Relaxed point defects in Zn2VO4 (P4122)

Each is one defect in a periodic cell, named by the atoms that it adds and removes. Nearby atoms may have rearranged, and its site needn't be the most stable one. Unless it was free, the lattice is the bulk crystal's, which may come from another functional.

One O vacancy (O63V16Zn32, net moment 18 μB), relaxed in r2SCAN:
111
Lattice="6.0003 6.0003 -8.2032 6.0003 -6.0003 -8.2032 -6.0003 -6.0003 -8.2032" pbc="T T T"
Zn 4.504 -5.993 -22.535
Zn 7.35 -4.502 -21.365
V 2.992 -7.441 -20.48
O 4.425 -6.178 -20.466
Zn 4.519 -4.503 -19.461
O 2.974 -7.605 -18.6
O 6.188 -4.403 -18.467
V 1.529 -9.044 -18.422
V 7.528 -3.014 -18.365
O 6.183 -1.539 -18.441
O 2.918 -4.424 -18.335
Zn 4.511 -7.488 -17.378
Zn 4.533 -1.471 -17.41
Zn 10.512 -1.481 -17.396
O 1.658 -3.023 -16.579
O 1.634 -9.02 -16.539
O 7.569 -3.026 -16.493
V 3.015 -4.503 -16.424
Zn 5.978 -4.523 -16.39
O 4.401 -5.851 -16.327
O 1.65 -5.75 -16.317
O 4.371 -3.103 -16.295
Zn 1.545 -7.459 -15.358
Zn 1.514 -1.447 -15.384
Zn 7.527 -1.462 -15.337
O -0.132 -7.619 -14.366
O -0.151 -4.38 -14.361
O 3.101 -4.325 -14.448
O 5.814 -1.653 -14.391
O -0.194 -1.616 -14.427
Zn 4.6 -0.035 -14.351
O -0.193 -10.423 -14.316
V -1.414 -8.974 -14.328
Zn -1.447 -5.966 -14.344
Zn 4.392 -5.882 -14.282
O 5.826 -4.404 -14.323
V -1.46 -2.985 -14.34
V 4.548 -2.987 -14.309
O 3.201 -7.575 -14.244
O 3.058 -1.614 -14.168
O 9.099 -1.58 -14.196
Zn 1.487 -4.429 -13.369
Zn 7.472 1.541 -13.335
O -1.622 -8.947 -12.453
O 1.673 -6.151 -12.409
O -1.589 -2.907 -12.432
O 4.408 -2.912 -12.408
O 7.613 -0.173 -12.383
O -1.593 -6.186 -12.308
O 4.437 -6.153 -12.302
Zn -0.019 -1.49 -12.297
V 3.012 -1.466 -12.278
O 1.562 -0.214 -12.305
O 4.435 -0.161 -12.315
Zn -0.044 -7.505 -12.235
V 2.924 -7.392 -12.246
O 1.593 -2.922 -12.152
Zn 6.002 -1.491 -12.234
O 1.611 -8.863 -12.144
O 7.6 -2.899 -12.142
O 7.546 3.104 -12.147
Zn -1.493 -4.514 -11.305
Zn 4.539 1.525 -11.319
Zn 4.499 -4.485 -11.232
O -3.038 -7.609 -10.441
O 2.932 -7.572 -10.362
O 2.962 -1.614 -10.412
O 0.166 -4.397 -10.264
O 6.177 -4.391 -10.252
V 1.437 -3.007 -10.279
Zn 1.463 0.025 -10.265
Zn 7.5 -0.003 -10.26
O 6.202 1.594 -10.282
O -3.11 -4.492 -10.212
O 0.211 -1.627 -10.158
O 6.236 -1.559 -10.21
O 2.959 1.563 -10.169
V 7.472 2.983 -10.229
O 6.203 4.418 -10.158
Zn 1.447 -6.001 -10.144
O 2.889 -4.409 -10.1
Zn 4.573 -1.487 -9.236
O 1.61 -3.078 -8.325
V 3.011 1.563 -8.262
O -4.421 -5.796 -8.204
O 4.377 -5.799 -8.227
V -3.003 -4.505 -8.249
V 3.007 -4.53 -8.158
Zn 5.992 -4.529 -8.196
Zn -0.014 -4.449 -8.159
O 4.395 0.137 -8.174
O 1.575 0.233 -8.201
Zn 5.953 1.449 -8.219
O -1.608 -5.823 -8.135
O 1.574 -5.776 -8.093
O 4.429 2.917 -8.101
O -1.6 -3.066 -8.022
O 4.406 -3.063 -8.045
Zn 2.022 -1.431 -7.507
O 3.066 -4.356 -6.283
O 3.123 1.656 -6.275
O -3.046 -4.476 -6.166
O -0.218 -4.266 -6.112
V -1.833 -3.238 -6.096
O 3.122 -1.606 -5.989
Zn 1.525 1.519 -5.133
O -1.556 -2.817 -4.241
O 1.526 -0.238 -4.225
V 2.964 -1.463 -4.081
Zn -0.066 -1.473 -3.938
Zn 1.469 0.009 -2.058
